Relaxed structures from a DFT study of H on O's site in a stack of amorphous SiO2 between TiN(001) electrodes with 1.7 more O per nm²

They can include metastable forms and reference structures, such as a clean host or a free molecule. Learned potentials proposed many of the starting structures, and made any amorphous part.

A periodic cell (HN65O91Si44Ti65), relaxed in r2SCAN:
266
Lattice="10.79 0 0 0 10.79 0 -0.142 -1.2255 29.3194" pbc="T T T"
N 2.392 6.884 0.043
N 1.548 0.203 0.126
Ti 3.628 0.562 0.107
N 5.738 1.027 0.128
Ti 7.828 1.385 0.144
N 9.929 1.856 0.096
N 3.233 2.69 0.062
Ti 9.578 3.95 0.103
N 0.775 4.345 0.076
N 4.9 5.16 0.052
Ti 4.427 7.311 0.063
N 6.582 7.7 0.123
N 10.687 8.515 0.145
N 4.002 9.328 0.056
N 8.246 10.174 0.073
Ti 1.189 2.277 0.215
Ti 2.816 4.755 0.174
N 9.031 6.031 0.159
Ti 8.644 8.117 0.227
Ti 10.289 10.605 0.234
N 5.338 3.115 2.132
Ti 4.938 5.179 2.145
N 6.978 5.594 2.133
N 4.475 7.253 2.149
Ti 1.597 0.15 2.222
N 3.662 0.616 2.161
Ti 5.733 1.038 2.178
N 7.804 1.466 2.165
Ti 9.874 1.895 2.204
N 1.18 2.28 2.19
Ti 3.303 2.689 2.176
N 9.457 3.939 2.167
Ti 0.718 4.393 2.208
N 2.831 4.777 2.154
Ti 9.042 5.982 2.208
N 0.336 6.431 2.167
Ti 2.411 6.9 2.181
Ti 6.525 7.651 2.197
N 8.637 8.094 2.201
Ti 10.762 8.479 2.234
N 1.994 8.92 2.176
Ti 4.04 9.332 2.166
N 6.137 9.75 2.157
Ti 8.201 10.19 2.219
N 10.293 10.583 2.212
Ti 7.38 3.532 2.289
Ti 3.668 0.626 4.248
N 1.59 0.198 4.314
N 5.73 1.031 4.293
Ti 7.814 1.429 4.286
N 9.883 1.867 4.343
Ti 1.173 2.277 4.329
N 3.242 2.692 4.287
Ti 5.295 3.115 4.335
N 7.398 3.531 4.301
Ti 9.488 3.937 4.28
N 0.755 4.36 4.312
Ti 2.828 4.77 4.271
N 4.901 5.187 4.276
Ti 6.96 5.616 4.27
N 9.05 6.012 4.316
Ti 0.342 6.433 4.311
N 2.403 6.855 4.298
Ti 4.479 7.259 4.293
N 6.553 7.682 4.304
Ti 8.632 8.094 4.321
N 10.72 8.495 4.313
N 4.068 9.341 4.299
Ti 6.153 9.743 4.306
N 8.218 10.16 4.318
Ti 10.29 10.579 4.318
Ti 1.993 8.922 4.378
N 10.301 -0.218 6.426
Ti 1.619 0.198 6.425
Ti 5.725 1.031 6.403
N 1.159 2.276 6.415
Ti 3.223 2.678 6.383
N 5.322 3.122 6.421
Ti 7.432 3.538 6.418
Ti 0.701 4.362 6.432
N 2.823 4.772 6.424
Ti 4.931 5.205 6.405
Ti 9.027 5.964 6.418
Ti 2.418 6.852 6.413
N 4.48 7.269 6.438
Ti 6.544 7.655 6.405
N 8.634 8.079 6.425
Ti 10.721 8.477 6.41
Ti 4.084 9.373 6.425
N 6.149 9.75 6.436
Ti 8.198 10.192 6.418
N 3.667 0.635 6.455
N 7.803 1.454 6.453
Ti 9.867 1.876 6.486
N 9.461 3.925 6.486
N 6.972 5.598 6.45
N 0.332 6.421 6.462
N 2.008 8.919 6.46
Ti 10.319 -0.333 8.445
Ti 1.189 2.256 8.432
N 3.232 2.733 8.409
Ti 5.309 3.138 8.393
Ti 8.626 8.067 8.414
N 1.607 0.201 8.54
N 5.739 1.056 8.54
N 7.372 3.543 8.53
N 0.739 4.312 8.466
Ti 2.844 4.753 8.454
N 4.881 5.196 8.54
N 9.029 6.024 8.53
N 2.441 6.843 8.515
Ti 4.47 7.264 8.471
N 6.551 7.666 8.457
N 10.707 8.468 8.538
Ti 2.014 8.943 8.488
N 4.071 9.398 8.504
N 8.242 10.14 8.476
Ti 7.748 1.421 8.555
Ti 0.36 6.441 8.645
Ti 6.154 9.76 8.603
Ti 3.692 0.705 8.742
N 9.922 1.813 8.807
Ti 9.406 4.053 8.793
Ti 6.914 5.63 8.767
H 1.267 2.173 10.506
O 0.583 6.116 10.469
O 6.337 9.564 10.45
O 10.294 -0.243 10.611
Si 9.337 1.238 10.553
O 3.632 1.424 10.584
O 6.82 5.819 10.621
O 9.33 4.133 10.68
O 2.654 4.156 10.8
O 4.112 8.072 10.9
O 1.693 8.838 10.877
Si 2.583 2.491 11.164
Si 1.526 5.253 11.427
Si 5.418 8.907 11.54
Si 0.557 9.793 11.619
O 8.505 7.556 11.768
Si 2.759 7.931 11.807
O 10.017 2.003 11.856
Si 7.148 6.633 11.95
Si 9.94 3.622 12.079
O 2.422 6.398 12.144
O 0.61 4.301 12.347
O 1.353 0.103 12.435
O 6.049 7.714 12.414
O 4.923 10.078 12.535
O 10.651 8.78 12.638
O 2.455 2.338 12.794
Si 9.356 7.961 13.091
O 7.321 5.699 13.262
O 2.945 8.616 13.261
O 9.162 3.933 13.475
Si 1.963 1.017 13.612
O 9.758 6.548 13.793
Si 4.017 9.717 13.816
Si 8.668 5.349 14.078
O 8.545 8.912 14.133
O 3.224 0.249 14.294
O 0.846 1.223 14.766
O 4.958 9.07 14.943
O 8.397 5.384 15.674
Si 8.708 9.237 15.724
O 9.969 -0.525 15.954
Si 0.404 0.553 16.192
O 7.207 9.691 16.267
O 9.182 7.856 16.418
Si 5.628 9.194 16.404
Si 9.14 6.292 16.801
O 1.822 0.078 16.872
O 10.591 5.62 17.046
O 10.536 1.666 17.149
O 5.66 7.734 17.133
O 4.53 -0.659 17.2
Si 3.009 -0.52 17.82
O 2.378 8.797 18.128
O 8.42 6.264 18.243
Si 0.547 5.226 18.437
O 1.913 6.102 18.353
O 0.592 3.613 18.605
Si 10.553 2.211 18.665
Si 5.592 7.347 18.71
O 6.064 5.803 18.947
Si 2.53 7.456 19.006
O 3.279 0.398 19.149
O 9.007 2.303 19.193
O 4.095 7.286 19.283
O 6.322 8.616 19.458
O 0.547 1.159 19.614
O 6.919 0.549 19.703
O 10.47 5.71 19.731
Si 8.952 6.256 19.774
O 6.658 3.199 19.928
Si 7.7 1.941 20.108
Si 6.477 4.807 20.171
Si 6.383 -0.844 20.415
O 8.975 7.734 20.369
O 1.832 7.714 20.451
O 7.947 5.321 20.639
Si 3.486 0.292 20.768
O 10.158 -0.831 20.881
O 2.484 5.173 20.934
O 4.863 -0.584 20.989
Si 0.516 0.308 20.993
O 2.02 -0.261 21.28
O 5.313 5.042 21.265
Si 9.03 8.934 21.432
O 7.538 9.587 21.52
O 3.696 1.656 21.649
O 8.203 1.72 21.648
Si 2.013 6.617 21.619
Si 3.843 5.179 21.888
O 0.022 1.296 22.177
O 0.706 6.619 22.515
O 3.431 6.667 22.487
Si 9.36 1.664 22.791
O 3.664 4.004 22.947
O 9.514 8.38 22.876
Si 3.695 2.404 23.097
O 9.128 5.823 23.176
O 9.513 3.161 23.374
Si 10.208 7.009 23.399
O 7.099 4.081 23.717
O 5.146 2.152 23.834
O 2.337 2.081 23.939
Si 8.677 4.449 23.889
O 9.037 0.568 23.973
Si 6.123 3.152 24.653
O -0.035 7.206 24.911
O 3.882 0.125 25.119
O 1.786 9.205 25.053
Si 1.443 2.178 25.288
Si 9.698 0.22 25.441
O 0.315 1.033 25.431
O 9.072 4.709 25.428
O 0.68 3.574 25.53
O 5.14 4.151 25.478
O 4.145 8.234 25.54
O 6.294 6.589 25.592
O 7.13 2.413 25.681
Si 3.224 9.528 25.689
Si 0.553 8.424 25.812
O 10.102 9.493 25.856
Si 10.22 4.152 26.404
Si 5.798 5.258 26.437
Si 5.295 7.57 26.439
O 2.49 1.957 26.524
O 8.627 0.621 26.608
Si 3.739 0.919 26.575
Si 7.968 2.08 27.025
O 3.236 -0.566 27.246
O 9.399 2.95 27.222
O 4.643 6.194 27.243
O 1.207 7.969 27.217
O 4.987 1.581 27.267
O 6.882 4.617 27.391
O -0.007 5.217 27.428
O 5.994 8.6 27.403
N 7.381 2.113 28.664
Ti 1.711 7.724 29.044
Ti 5.105 1.842 29.178
Ti 6.84 4.493 29.29
Ti 0.19 5.239 29.289
Ti 6.062 8.531 29.302

A periodic cell (HN65O91Si44Ti65), relaxed in r2SCAN:
266
Lattice="10.79 0 0 0 10.79 0 -0.142 -1.2255 29.3194" pbc="T T T"
Ti 6.167 9.737 0.003
N 1.516 0.177 0.132
Ti 3.592 0.534 0.101
N 5.704 0.998 0.135
Ti 7.794 1.364 0.148
N 9.894 1.827 0.119
N 3.195 2.665 0.076
Ti 9.532 3.926 0.111
N 0.74 4.32 0.087
N 4.866 5.142 0.061
N 2.358 6.85 0.053
Ti 4.394 7.276 0.069
N 6.549 7.669 0.13
N 3.964 9.304 0.059
N 8.212 10.152 0.086
Ti 1.159 2.251 0.233
Ti 2.776 4.731 0.179
N 8.994 6.002 0.169
Ti 8.61 8.088 0.237
N 10.651 8.492 0.155
Ti 10.246 10.577 0.244
N 5.304 3.087 2.123
N 6.939 5.564 2.149
Ti 1.561 0.124 2.227
N 3.625 0.588 2.182
Ti 5.694 1.01 2.178
N 7.764 1.438 2.187
Ti 9.826 1.866 2.227
N 1.144 2.253 2.199
Ti 3.267 2.655 2.191
N 9.418 3.912 2.181
Ti 0.68 4.363 2.217
N 2.794 4.749 2.165
Ti 4.897 5.153 2.159
Ti 9.002 5.953 2.22
N 0.297 6.402 2.181
Ti 2.376 6.872 2.189
N 4.436 7.225 2.156
Ti 6.487 7.622 2.208
N 8.598 8.064 2.212
Ti 10.724 8.451 2.246
N 1.954 8.89 2.181
Ti 3.997 9.305 2.166
N 6.099 9.722 2.166
Ti 8.166 10.163 2.228
N 10.255 10.556 2.225
Ti 7.348 3.506 2.309
N 1.543 0.168 4.322
Ti 3.631 0.591 4.31
N 5.691 1.006 4.301
Ti 7.76 1.407 4.343
Ti 1.132 2.252 4.32
N 3.204 2.664 4.299
Ti 5.251 3.086 4.279
N 7.349 3.503 4.324
Ti 9.447 3.913 4.296
N 0.713 4.33 4.33
Ti 2.789 4.738 4.313
N 4.86 5.151 4.297
Ti 6.918 5.58 4.299
N 9.009 5.979 4.331
Ti 0.301 6.395 4.324
N 2.362 6.823 4.307
Ti 4.439 7.229 4.3
N 6.513 7.65 4.312
Ti 8.592 8.056 4.334
N 10.678 8.464 4.324
N 4.026 9.302 4.292
Ti 6.113 9.712 4.302
N 8.176 10.129 4.323
Ti 10.249 10.549 4.334
N 9.845 1.84 4.362
Ti 1.949 8.887 4.375
N 10.247 -0.247 6.448
Ti 1.532 0.183 6.43
N 3.623 0.595 6.417
Ti 5.692 1.044 6.418
N 1.127 2.252 6.447
Ti 3.238 2.69 6.393
N 5.282 3.089 6.45
N 2.784 4.744 6.439
Ti 4.887 5.141 6.437
Ti 8.992 5.924 6.438
Ti 2.379 6.803 6.425
N 4.441 7.218 6.444
Ti 6.503 7.608 6.408
N 8.592 8.04 6.436
Ti 10.679 8.444 6.418
Ti 4.05 9.299 6.407
N 6.106 9.72 6.427
Ti 8.167 10.137 6.416
N 7.764 1.43 6.462
Ti 9.828 1.861 6.479
Ti 7.329 3.52 6.458
N 9.412 3.894 6.511
Ti 0.676 4.316 6.456
N 6.931 5.565 6.481
N 0.291 6.385 6.477
N 1.961 8.885 6.459
Ti 3.653 0.579 8.409
Ti 8.587 8.026 8.426
N 1.57 0.162 8.513
N 5.683 1.019 8.542
Ti 7.686 1.403 8.453
Ti 1.236 2.26 8.51
N 3.219 2.674 8.464
N 0.694 4.288 8.496
Ti 2.817 4.738 8.482
N 8.993 5.993 8.547
N 2.402 6.817 8.532
Ti 4.421 7.283 8.481
N 6.505 7.647 8.458
Ti 1.955 8.899 8.48
N 4.029 9.33 8.498
N 8.19 10.12 8.497
Ti 10.222 10.41 8.471
N 7.31 3.505 8.582
N 4.847 5.154 8.573
N 10.664 8.444 8.562
Ti 6.141 9.713 8.574
Ti 0.319 6.408 8.666
Ti 9.366 4.044 8.843
Ti 6.858 5.596 8.779
N 9.756 1.757 8.857
Ti 5.221 3.08 8.898
Si 10.636 1.562 10.443
O 6.331 9.607 10.428
O 0.53 6.144 10.507
O 10.517 -0.158 10.636
H 2.789 1.555 10.625
O 6.85 5.903 10.627
O 9.318 4.151 10.726
O 4.816 2.959 10.755
O 2.563 4.221 10.781
O 4.166 8.014 10.937
O 1.787 8.854 10.937
Si 3.292 2.777 11.282
Si 1.467 5.283 11.466
Si 5.443 8.929 11.525
Si 0.714 9.856 11.689
O 8.588 7.626 11.754
O 10.013 2.034 11.899
Si 7.218 6.714 11.944
Si 2.82 7.913 11.86
Si 9.923 3.652 12.139
O 2.391 6.407 12.194
O 1.53 0.22 12.439
O 0.594 4.327 12.419
O 6.142 7.812 12.434
O 4.897 10.123 12.472
O -0.056 8.885 12.694
O 2.858 2.441 12.853
Si 9.434 8.027 13.085
O 7.377 5.784 13.257
O 3.029 8.608 13.313
O 9.148 3.974 13.53
Si 2.179 1.144 13.606
O 9.825 6.6 13.773
Si 4.1 9.737 13.823
Si 8.708 5.429 14.089
O 8.602 8.954 14.13
O 3.349 0.276 14.333
O 1.026 1.368 14.733
O 5.11 9.126 14.906
O 8.424 5.518 15.679
Si 8.815 9.321 15.704
O 10.08 -0.423 15.855
Si 0.521 0.649 16.125
O 7.316 9.762 16.275
O 9.322 7.96 16.42
Si 5.738 9.25 16.389
O 1.912 0.131 16.828
Si 9.202 6.396 16.804
O 10.618 5.654 17.045
O 10.634 1.736 17.1
O 5.765 7.785 17.109
O 4.606 -0.629 17.171
Si 3.081 -0.482 17.787
O 2.436 8.841 18.095
O 8.468 6.391 18.238
O 1.949 6.144 18.332
Si 0.585 5.265 18.431
Si 10.604 2.244 18.63
O 0.634 3.654 18.612
Si 5.656 7.378 18.68
O 6.115 5.828 18.905
Si 2.581 7.496 18.973
O 3.338 0.432 19.121
O 9.046 2.317 19.132
O 4.148 7.312 19.224
O 6.37 8.638 19.459
O 0.575 1.172 19.578
O 6.963 0.571 19.679
O 10.505 5.755 19.721
Si 8.99 6.309 19.77
O 6.705 3.224 19.888
Si 7.748 1.966 20.065
Si 6.515 4.831 20.133
Si 6.425 -0.814 20.406
O 1.894 7.753 20.423
O 9.013 7.767 20.404
O 7.982 5.351 20.606
Si 3.524 0.323 20.742
O 10.193 -0.798 20.902
O 2.507 5.203 20.91
O 4.902 -0.549 20.973
Si 0.554 0.34 20.971
O 2.058 -0.235 21.244
O 5.338 5.06 21.218
Si 9.061 8.973 21.456
O 7.57 9.629 21.525
O 3.713 1.686 21.627
O 8.258 1.755 21.603
Si 2.048 6.653 21.593
Si 3.873 5.202 21.855
O 0.073 1.346 22.146
O 0.734 6.672 22.483
O 3.468 6.69 22.459
Si 9.402 1.688 22.759
O 3.698 4.029 22.918
O 9.532 8.402 22.899
Si 3.714 2.43 23.078
O 9.163 5.828 23.164
O 9.536 3.175 23.37
Si 10.236 7.021 23.387
O 7.117 4.088 23.706
O 5.163 2.158 23.808
O 9.072 0.573 23.922
O 2.361 2.116 23.934
Si 8.695 4.459 23.881
Si 6.136 3.155 24.634
O -0.008 7.19 24.902
O 3.885 0.126 25.125
O 1.798 9.192 25.053
Si 1.455 2.187 25.277
Si 9.718 0.218 25.398
O 0.336 1.03 25.394
O 9.071 4.711 25.426
O 0.677 3.573 25.537
O 5.142 4.145 25.457
O 4.152 8.23 25.539
O 6.293 6.576 25.607
O 7.128 2.404 25.667
Si 3.232 9.524 25.689
Si 0.559 8.416 25.804
O 10.111 9.488 25.814
Si 10.21 4.143 26.408
Si 5.783 5.242 26.438
Si 5.288 7.555 26.448
O 2.489 1.959 26.521
O 8.644 0.614 26.562
Si 3.732 0.916 26.582
Si 7.967 2.055 27.006
O 3.225 -0.572 27.247
O 9.387 2.94 27.22
O 4.624 6.176 27.239
O 1.183 7.961 27.223
O 4.973 1.574 27.288
O 6.855 4.589 27.398
O -0.03 5.204 27.442
O 5.978 8.58 27.421
N 7.374 2.068 28.643
Ti 1.676 7.707 29.052
Ti 5.073 1.817 29.207
Ti 6.806 4.473 29.293
Ti 0.159 5.207 29.303

A periodic cell (HN65O91Si44Ti65), relaxed in r2SCAN:
266
Lattice="10.79 0 0 0 10.79 0 -0.142 -1.2255 29.3194" pbc="T T T"
N 3.231 2.698 0.041
N 4.9 5.173 0.029
N 2.393 6.888 0.024
Ti 4.431 7.317 0.044
N 4.005 9.337 0.036
N 8.247 10.184 0.048
N 1.548 0.218 0.105
Ti 3.627 0.57 0.086
N 5.74 1.034 0.107
Ti 7.825 1.389 0.12
N 9.927 1.866 0.097
Ti 9.579 3.964 0.087
N 0.774 4.355 0.053
N 9.032 6.038 0.141
N 6.581 7.707 0.1
N 10.683 8.524 0.127
Ti 1.197 2.287 0.194
Ti 2.816 4.769 0.152
Ti 8.643 8.126 0.206
Ti 10.287 10.611 0.213
N 3.664 0.626 2.149
Ti 5.729 1.046 2.149
N 7.803 1.474 2.147
Ti 3.308 2.698 2.149
N 5.338 3.125 2.109
N 9.456 3.95 2.148
N 2.832 4.786 2.133
Ti 4.936 5.19 2.126
N 6.979 5.604 2.115
N 4.475 7.263 2.128
N 1.992 8.93 2.147
Ti 4.042 9.342 2.147
N 6.137 9.76 2.137
Ti 1.598 0.163 2.196
Ti 9.872 1.904 2.199
N 1.181 2.29 2.166
Ti 0.72 4.4 2.183
Ti 9.041 5.993 2.185
N 0.335 6.442 2.151
Ti 2.412 6.908 2.16
Ti 6.527 7.661 2.177
N 8.634 8.1 2.184
Ti 10.758 8.488 2.21
Ti 8.197 10.196 2.194
N 10.291 10.591 2.19
Ti 7.382 3.543 2.265
Ti 3.67 0.633 4.243
N 1.589 0.207 4.291
N 5.725 1.041 4.267
Ti 7.791 1.437 4.293
N 9.884 1.878 4.312
Ti 1.187 2.292 4.307
N 3.246 2.705 4.258
Ti 5.295 3.126 4.299
N 7.394 3.546 4.279
Ti 9.485 3.967 4.263
N 0.754 4.375 4.291
Ti 2.827 4.785 4.251
N 4.9 5.2 4.254
Ti 6.958 5.627 4.251
N 9.048 6.025 4.297
Ti 0.34 6.443 4.297
N 2.403 6.866 4.274
Ti 4.478 7.273 4.271
N 6.551 7.692 4.285
Ti 8.634 8.099 4.303
N 10.719 8.5 4.292
Ti 1.989 8.93 4.347
N 4.067 9.348 4.276
Ti 6.153 9.753 4.284
N 8.214 10.167 4.293
Ti 10.288 10.572 4.297
Ti 9.878 1.891 6.344
N 10.293 -0.208 6.407
Ti 1.606 0.21 6.406
N 3.663 0.643 6.433
Ti 5.727 1.04 6.384
N 7.807 1.47 6.422
N 1.161 2.29 6.377
Ti 3.219 2.703 6.351
N 5.32 3.136 6.39
Ti 7.432 3.573 6.386
Ti 0.693 4.37 6.408
N 2.821 4.788 6.389
Ti 4.933 5.229 6.38
N 6.973 5.613 6.439
Ti 9.022 5.975 6.411
N 0.329 6.432 6.449
Ti 2.421 6.864 6.386
N 4.479 7.281 6.411
Ti 6.541 7.668 6.385
N 8.632 8.085 6.406
Ti 10.717 8.491 6.392
N 2.003 8.93 6.434
Ti 4.085 9.366 6.396
N 6.147 9.76 6.413
Ti 8.203 10.176 6.389
N 9.461 3.934 6.473
Ti 7.714 1.449 8.415
Ti 1.265 2.296 8.364
N 3.237 2.748 8.393
Ti 5.292 3.147 8.36
Ti 2.845 4.781 8.395
Ti 4.469 7.296 8.447
Ti 8.62 8.063 8.401
Ti 10.28 10.429 8.414
N 1.585 0.218 8.517
N 5.747 1.077 8.523
N 7.379 3.548 8.52
N 0.737 4.308 8.464
N 4.878 5.208 8.528
N 9.027 6.036 8.546
N 2.441 6.859 8.495
N 6.547 7.684 8.45
N 10.706 8.483 8.542
Ti 2.009 8.949 8.452
N 4.067 9.396 8.49
N 8.239 10.177 8.482
Ti 3.703 0.681 8.6
Ti 0.374 6.45 8.62
Ti 6.173 9.777 8.568
Ti 6.896 5.638 8.746
Ti 9.392 4.107 8.787
N 9.865 1.791 9.031
O 6.35 9.643 10.446
O 0.607 6.104 10.478
O 3.584 1.39 10.608
Si 10.411 1.425 10.572
H 1.183 1.978 10.588
O 6.82 5.845 10.625
O 10.507 -0.226 10.693
O 9.329 4.136 10.73
O 2.571 4.05 10.867
O 4.182 8.05 10.902
O 1.763 8.764 10.938
Si 2.69 2.463 11.308
Si 1.499 5.238 11.459
Si 5.458 8.947 11.527
Si 0.676 9.696 11.719
O 8.551 7.538 11.798
Si 2.855 7.857 11.825
Si 7.164 6.65 11.948
O 10.012 2.037 12
O 2.501 6.321 12.137
Si 9.894 3.689 12.153
O 0.574 4.345 12.435
O 6.114 7.78 12.418
O 1.424 0.046 12.531
O 4.923 10.084 12.55
O 10.69 8.728 12.705
O 2.472 2.3 12.907
Si 9.364 7.941 13.14
O 7.289 5.726 13.28
O 3.019 8.538 13.29
O 9.098 3.943 13.542
Si 2.01 0.954 13.724
Si 4.07 9.661 13.846
O 9.73 6.533 13.866
Si 8.605 5.365 14.137
O 8.566 8.916 14.17
O 3.268 0.175 14.38
O 0.871 1.191 14.834
O 5.029 9.027 14.961
O 8.322 5.399 15.73
Si 8.723 9.22 15.767
O 9.985 -0.549 16.005
Si 0.411 0.528 16.259
O 7.229 9.676 16.319
O 9.199 7.838 16.45
Si 5.655 9.166 16.441
O 1.83 0.062 16.927
Si 9.11 6.28 16.851
O 10.54 5.562 17.083
O 4.539 -0.69 17.214
O 10.531 1.649 17.192
O 5.684 7.706 17.168
Si 3.024 -0.559 17.852
O 2.393 8.754 18.12
O 8.402 6.289 18.296
O 1.883 6.075 18.36
Si 0.521 5.196 18.471
Si 10.543 2.185 18.713
O 0.58 3.587 18.656
Si 5.592 7.307 18.742
O 6.06 5.76 18.967
Si 2.523 7.418 19.012
O 3.291 0.345 19.185
O 8.995 2.265 19.231
O 4.086 7.23 19.286
O 6.304 8.576 19.508
O 0.547 1.127 19.645
O 6.902 0.512 19.736
O 10.453 5.69 19.765
Si 8.937 6.239 19.826
O 6.645 3.162 19.955
Si 7.685 1.904 20.143
Si 6.464 4.769 20.198
O 8.964 7.706 20.441
O 1.83 7.704 20.452
Si 6.369 9.912 20.46
O 7.933 5.286 20.669
Si 3.48 0.259 20.807
O 10.146 -0.852 20.913
O 2.464 5.169 20.948
O 4.853 -0.62 21.041
Si 0.509 0.282 21.03
O 2.012 -0.289 21.317
O 5.294 5.011 21.281
Si 9.019 8.921 21.484
Si 2.008 6.619 21.633
O 7.525 9.566 21.564
O 3.688 1.636 21.662
O 8.187 1.686 21.68
Si 3.824 5.163 21.902
O 0.013 1.278 22.202
O 0.705 6.646 22.532
O 3.429 6.659 22.494
Si 9.351 1.647 22.818
O 9.505 8.385 22.931
O 3.631 3.99 22.957
Si 3.682 2.39 23.11
O 9.139 5.818 23.173
O 9.505 3.153 23.376
Si 10.208 7.008 23.429
O 7.095 4.08 23.705
O 5.141 2.153 23.833
O 2.32 2.06 23.941
Si 8.673 4.445 23.884
O 9.033 0.554 24.001
Si 6.121 3.154 24.648
O -0.035 7.196 24.938
O 3.876 0.129 25.108
O 1.777 9.207 25.052
Si 1.435 2.172 25.296
O 9.065 4.711 25.422
Si 9.693 0.21 25.471
O 0.307 1.029 25.459
O 0.673 3.571 25.52
O 5.14 4.157 25.466
O 4.142 8.239 25.521
O 6.293 6.595 25.573
O 7.135 2.413 25.667
Si 3.22 9.531 25.68
Si 0.559 8.42 25.831
O 10.102 9.485 25.889
Si 10.217 4.155 26.396
Si 5.8 5.266 26.424
Si 5.295 7.578 26.421
O 2.493 1.962 26.521
O 8.613 0.617 26.628
Si 3.744 0.923 26.567
Si 7.96 2.087 27.022
O 3.241 -0.561 27.235
O 9.396 2.951 27.21
O 4.644 6.202 27.225
O 1.23 7.968 27.223
O 4.994 1.587 27.251
O 6.886 4.622 27.372
O -0.009 5.226 27.41
O 5.994 8.609 27.382
N 7.377 2.128 28.659
Ti 1.723 7.729 29.062
Ti 5.108 1.855 29.172
Ti 6.836 4.5 29.276
Ti 0.191 5.246 29.272
Ti 6.058 8.538 29.287
